Relaxed structures: ScPd5S

One point defect at a time was put into ScPd5S: S vacancy; Pd vacancy (11-fold site); Sc interstitial. The perfect cell has 28 atoms. Its lattice was held, and the atoms relaxed.

ScPd5S (P4/mmm), relaxed in r2SCAN+rVV10+SOC:
{"group": "P4/mmm", "cell": {"a": 3.971, "c": 6.871}, "sites": [["Pd", "1c", 0.5, 0.5, 0], ["Pd", "4i", 0, 0.5, 0.2868], ["S", "1d", 0.5, 0.5, 0.5], ["Sc", "1a", 0, 0, 0]]}

A neutral S vacancy in ScPd5S (P4/mmm), 28-atom cell, relaxed in r2SCAN:
{"group": "I4/mmm", "cell": {"a": 7.977, "c": 13.799}, "sites": [["Pd", "4d", 0, 0.5, 0.25], ["Pd", "4e", 0, 0, 0.2539], ["Pd", "16n", 0, 0.2485, 0.3956], ["Pd", "16n", 0, 0.2491, 0.1059], ["S", "2a", 0, 0, 0], ["S", "4c", 0, 0.5, 0], ["Sc", "8f", 0.25, 0.25, 0.25]]}

A neutral S vacancy in ScPd5S (P4/mmm), 28-atom cell, relaxed in PBEsol:
{"group": "I4/mmm", "cell": {"a": 7.902, "c": 13.666}, "sites": [["Pd", "4d", 0, 0.5, 0.25], ["Pd", "4e", 0, 0, 0.2537], ["Pd", "16n", 0, 0.249, 0.3964], ["Pd", "16n", 0, 0.2491, 0.1047], ["S", "2a", 0, 0, 0], ["S", "4c", 0, 0.5, 0], ["Sc", "8f", 0.25, 0.25, 0.25]]}

A neutral S vacancy in ScPd5S (P4/mmm), 28-atom cell, relaxed in r2SCAN+rVV10+SOC:
{"group": "I4/mmm", "cell": {"a": 7.942, "c": 13.742}, "sites": [["Pd", "4d", 0, 0.5, 0.25], ["Pd", "4e", 0, 0, 0.2538], ["Pd", "16n", 0, 0.2482, 0.396], ["Pd", "16n", 0, 0.2492, 0.1057], ["S", "2a", 0, 0, 0], ["S", "4c", 0, 0.5, 0], ["Sc", "8f", 0.25, 0.25, 0.25]]}

A neutral Pd vacancy (11-fold site) in ScPd5S (P4/mmm), 28-atom cell, relaxed in r2SCAN:
27
Lattice="0 7.9774 0 -7.9774 0 0 3.9887 3.9887 6.8996" pbc="T T T"
Sc 0 0.017 0.023
Pd -5.987 1.994 0.008
Pd -1.991 1.994 0.008
Sc 0 3.972 0.023
Pd -5.996 5.983 0.01
Pd -1.981 5.983 0.01
Pd -3.989 1.994 1.958
Pd -6.003 3.948 1.977
Pd -1.974 3.948 1.977
Pd -3.989 5.983 1.974
Pd 0 5.983 1.975
Pd -6.003 8.018 1.977
Pd -1.974 8.018 1.977
S -1.976 1.994 3.429
S 1.976 1.994 3.429
S -5.985 5.983 3.44
S -1.993 5.983 3.44
Pd -2.011 3.993 4.931
Pd 2.011 3.993 4.931
Pd -3.989 5.983 4.939
Pd 0 5.983 4.893
Pd -2.011 7.973 4.931
Pd 2.011 7.973 4.931
Pd -3.989 9.972 4.908
Pd 0 9.972 4.932
Sc 0 3.982 6.885
Sc 0 7.984 6.885

A neutral Pd vacancy (11-fold site) in ScPd5S (P4/mmm), 28-atom cell, relaxed in PBEsol:
27
Lattice="0 7.9022 0 -7.9022 0 0 3.9511 3.9511 6.8328" pbc="T T T"
Sc 0 0.024 0.026
Pd -5.926 1.976 0.007
Pd -1.976 1.976 0.007
Sc 0 3.927 0.026
Pd -5.942 5.927 0.009
Pd -1.961 5.927 0.009
Pd -3.951 1.976 1.965
Pd -5.943 3.913 1.982
Pd -1.959 3.913 1.982
Pd -3.951 5.927 1.975
Pd 0 5.927 1.975
Pd -5.943 7.941 1.982
Pd -1.959 7.941 1.982
S -1.955 1.976 3.399
S 1.955 1.976 3.399
S -5.929 5.927 3.407
S -1.973 5.927 3.407
Pd 0 5.927 4.828
Pd -3.951 9.878 4.842
Pd -1.99 3.957 4.86
Pd 1.99 3.957 4.86
Pd -3.951 5.927 4.866
Pd -1.99 7.897 4.86
Pd 1.99 7.897 4.86
Pd 0 9.878 4.862
Sc 0 3.944 6.822
Sc 0 7.909 6.822

A neutral Pd vacancy (11-fold site) in ScPd5S (P4/mmm), 28-atom cell, relaxed in r2SCAN+rVV10+SOC:
27
Lattice="0 7.9424 0 -7.9424 0 0 3.9712 3.9712 6.871" pbc="T T T"
Sc 0 0.02 0.026
Pd -5.962 1.986 0.009
Pd -1.98 1.986 0.009
Sc 0 3.951 0.026
Pd -5.97 5.957 0.009
Pd -1.972 5.957 0.009
Pd -3.971 1.986 1.956
Pd -5.978 3.932 1.972
Pd -1.964 3.932 1.972
Pd -3.971 5.957 1.969
Pd 0 5.957 1.971
Pd -5.978 7.982 1.972
Pd -1.964 7.982 1.972
S -1.958 1.986 3.41
S 1.958 1.986 3.41
S -5.958 5.957 3.427
S -1.985 5.957 3.427
Pd -2.002 3.975 4.907
Pd 2.002 3.975 4.907
Pd -3.971 5.957 4.912
Pd 0 5.957 4.873
Pd -2.002 7.938 4.907
Pd 2.002 7.938 4.907
Pd -3.971 9.928 4.883
Pd 0 9.928 4.908
Sc 0 3.965 6.857
Sc 0 7.948 6.857

A neutral Sc interstitial in ScPd5S (P4/mmm), 28-atom cell, relaxed in r2SCAN:
{"group": "I4/mmm", "cell": {"a": 7.977, "c": 13.799}, "sites": [["Pd", "8f", 0.25, 0.25, 0.25], ["Pd", "16n", 0, 0.2487, 0.3917], ["Pd", "16n", 0, 0.258, 0.1137], ["S", "8h", 0.2478, 0.2478, 0.5], ["Sc", "2a", 0, 0, 0], ["Sc", "4d", 0, 0.5, 0.25], ["Sc", "4e", 0, 0, 0.2539]]}

A neutral Sc interstitial in ScPd5S (P4/mmm), 28-atom cell, relaxed in PBEsol:
{"group": "I4/mmm", "cell": {"a": 7.902, "c": 13.666}, "sites": [["Pd", "8f", 0.25, 0.25, 0.25], ["Pd", "16n", 0, 0.2479, 0.393], ["Pd", "16n", 0, 0.2595, 0.1116], ["S", "8h", 0.2464, 0.2464, 0.5], ["Sc", "2a", 0, 0, 0], ["Sc", "4d", 0, 0.5, 0.25], ["Sc", "4e", 0, 0, 0.2525]]}

A neutral Sc interstitial in ScPd5S (P4/mmm), 28-atom cell, relaxed in r2SCAN+rVV10+SOC:
{"group": "I4/mmm", "cell": {"a": 7.942, "c": 13.742}, "sites": [["Pd", "8f", 0.25, 0.25, 0.25], ["Pd", "16n", 0, 0.2484, 0.392], ["Pd", "16n", 0, 0.2586, 0.1133], ["S", "8h", 0.2477, 0.2477, 0.5], ["Sc", "2a", 0, 0, 0], ["Sc", "4d", 0, 0.5, 0.25], ["Sc", "4e", 0, 0, 0.2535]]}
